Relaxed surfaces of SnTe2Sr (P-3m1)

Miller indices refer to the conventional cell with roughly a = 4.6 Å, c = 22.6 Å. A slab's termination, or an adsorbate's site, needn't be the most stable one. Unless it was free, the lattice is the bulk crystal's, which may come from another functional.

A (01-14) slab (12 Sn, 12 Sr and 24 Te atoms), relaxed in r2SCAN with the first 24 atoms held:
48
Lattice="4.6309 0 0 0 27.8088 0 0 0 25.5331" pbc="T T F"
Sr 0 14.044 11.036
Te 2.315 16.446 10.976
Sn 0 18.713 11.012
Sr 0 9.277 11.129
Te 2.315 11.661 11.082
Te 2.315 20.943 11.073
Sn 0 23.182 11.129
Sr 0 4.511 11.221
Te 2.315 6.893 11.176
Te 2.315 25.42 11.184
Sn 0 27.651 11.246
Te 2.315 2.109 11.281
Sr 2.315 16.357 14.312
Te 0 18.759 14.252
Sn 2.315 21.026 14.288
Te 0 23.257 14.349
Sr 2.315 11.591 14.405
Te 0 13.975 14.357
Sn 2.315 25.495 14.405
Sn 2.315 2.156 14.522
Sr 2.315 6.825 14.497
Te 0 9.207 14.452
Te 0 27.734 14.46
Te 0 4.422 14.557
Te 0 9.3 7.724
Te 0 14.115 7.747
Te 0 4.551 7.824
Sr 2.315 11.685 7.825
Sr 2.315 6.919 7.895
Sr 2.315 2.198 8.033
Sn 2.315 16.386 7.988
Te 0 18.69 7.952
Sn 2.315 20.885 8.112
Te 0 23.178 8.108
Sn 2.315 25.361 8.207
Te 0 27.655 8.163
Sn 0 23.316 17.326
Te 2.315 21.022 17.37
Te 2.315 25.499 17.425
Sn 0 27.792 17.421
Sn 0 4.483 17.545
Sr 0 18.67 17.5
Te 2.315 2.178 17.581
Sr 0 13.95 17.639
Sr 0 9.183 17.708
Te 2.315 16.317 17.709
Te 2.315 6.753 17.786
Te 2.315 11.568 17.809

A (0001) slab (6 Sn, 6 Sr and 12 Te atoms), relaxed in r2SCAN:
24
Lattice="4.6309 0 0 0 8.021 0 0 0 38.1152" pbc="T T F"
Sn 0 0.076 8.047
Te 0 2.582 9.433
Te 2.315 6.75 9.449
Sn 2.315 1.414 11.075
Sn 0 5.491 11.511
Te 2.315 4.07 13.102
Te 0 7.991 13.137
Sr 0 2.675 15.101
Sr 2.315 6.697 15.12
Te 2.315 1.355 17.078
Te 0 5.336 17.09
Sr 0 8.018 19.048
Sr 2.315 4.013 19.067
Te 0 2.655 21.038
Te 2.315 6.696 21.026
Sr 2.315 1.336 23.014
Sr 0 5.335 22.995
Te 2.315 4.04 24.978
Te 0 7.961 25.013
Sn 2.315 6.54 26.604
Sn 0 2.597 27.04
Te 2.315 1.428 28.682
Te 0 5.281 28.666
Sn 2.315 3.934 30.068

A (01-13) slab (18 Sn, 18 Sr and 36 Te atoms), relaxed in r2SCAN:
72
Lattice="9.2619 0 0 -2.3155 25.7049 0 0 0 26.0322" pbc="T T F"
Sn 0.016 0.24 8.163
Te 7.078 2.144 8.169
Te 2.263 2.167 8.186
Sn 0.042 4.242 8.493
Sn 4.511 4.73 8.516
Te 2.349 6.777 8.6
Te 6.901 6.774 8.609
Sr 0 9.081 8.96
Sr 4.62 9.104 8.996
Te 2.301 11.443 9.045
Te 6.953 11.437 9.054
Sr -0.003 13.775 9.466
Sr 4.63 13.769 9.462
Te 2.314 16.138 9.635
Te 6.946 16.137 9.634
Sr 4.634 18.447 10.093
Sr -0.001 18.451 10.095
Te 2.328 20.839 10.335
Te 6.939 20.846 10.327
Sn 0.065 23.02 10.838
Sn 4.664 22.956 10.829
Sn 2.426 1.735 11.109
Sn 6.897 1.776 11.101
Te 2.318 25.348 11.058
Te 6.958 25.358 11.067
Te 4.626 4.132 11.403
Te -0.011 4.119 11.462
Sn 6.993 6.197 11.572
Sn 2.278 6.227 11.839
Te -0.01 8.586 12.231
Te 4.618 8.597 12.256
Sr 2.311 10.975 12.412
Sr 6.938 10.972 12.421
Te -0.004 13.33 12.703
Te 4.629 13.33 12.702
Sr 2.315 15.668 13.016
Sr 6.946 15.668 13.016
Te 0.002 18.006 13.331
Te 4.635 18.006 13.329
Sr 2.32 20.361 13.62
Sr 6.954 20.365 13.611
Te 0.013 22.739 13.776
Te 4.641 22.75 13.802
Sn 2.353 25.109 14.193
Sn 6.9 25.139 14.46
Te 2.321 1.5 14.629
Te 6.957 1.513 14.57
Sn 0.049 3.855 14.931
Sn 4.52 3.896 14.923
Te 2.312 5.989 14.974
Te 6.935 5.978 14.965
Sn 4.566 8.316 15.194
Sn -0.033 8.38 15.203
Te 2.303 10.497 15.698
Te 6.954 10.491 15.705
Sr -0.003 12.89 15.939
Sr 4.632 12.885 15.937
Te 2.317 15.198 16.397
Te 6.947 15.199 16.399
Sr 0.001 17.567 16.57
Sr 4.634 17.561 16.566
Te 2.329 19.893 16.987
Te 6.939 19.899 16.978
Sr 0.011 22.233 17.037
Sr 4.63 22.255 17.072
Te 2.282 24.559 17.432
Te 6.992 24.563 17.423
Sn 2.436 0.901 17.516
Sn 6.905 1.39 17.539
Te 4.684 3.465 17.846
Te -0.132 3.488 17.863
Sn 6.931 5.391 17.869

A (01-12) slab (9 Sn, 9 Sr and 18 Te atoms), relaxed in r2SCAN:
36
Lattice="4.6309 0 0 0 24.0898 0 0 0 26.5688" pbc="T T F"
Te 0 5.306 7.552
Sr 2.315 7.462 8.174
Te 0 9.857 8.674
Sn 0 19.999 8.682
Te 2.315 21.843 9.003
Sr 2.315 12.027 9.451
Sn 0 0.292 9.809
Te 0 14.35 10.017
Te 2.315 2.17 10.239
Sn 0 4.578 10.258
Sr 2.315 16.508 10.808
Te 2.315 6.507 11.359
Te 0 18.883 11.43
Sr 0 8.827 11.826
Sn 2.315 21.216 12.099
Te 2.315 11.093 12.621
Te 0 23.299 12.595
Sn 2.315 1.335 13.284
Sr 0 13.38 13.284
Te 2.315 15.668 13.948
Te 0 3.462 13.973
Sn 2.315 5.544 14.47
Sr 0 17.933 14.743
Te 0 7.877 15.139
Te 2.315 20.254 15.21
Sr 2.315 10.252 15.761
Te 2.315 0.501 16.33
Sn 0 22.182 16.311
Te 0 12.41 16.551
Sn 0 2.379 16.76
Sr 2.315 14.734 17.118
Te 2.315 4.918 17.566
Sn 0 6.762 17.887
Te 0 16.903 17.895
Sr 2.315 19.298 18.394
Te 0 21.454 19.017
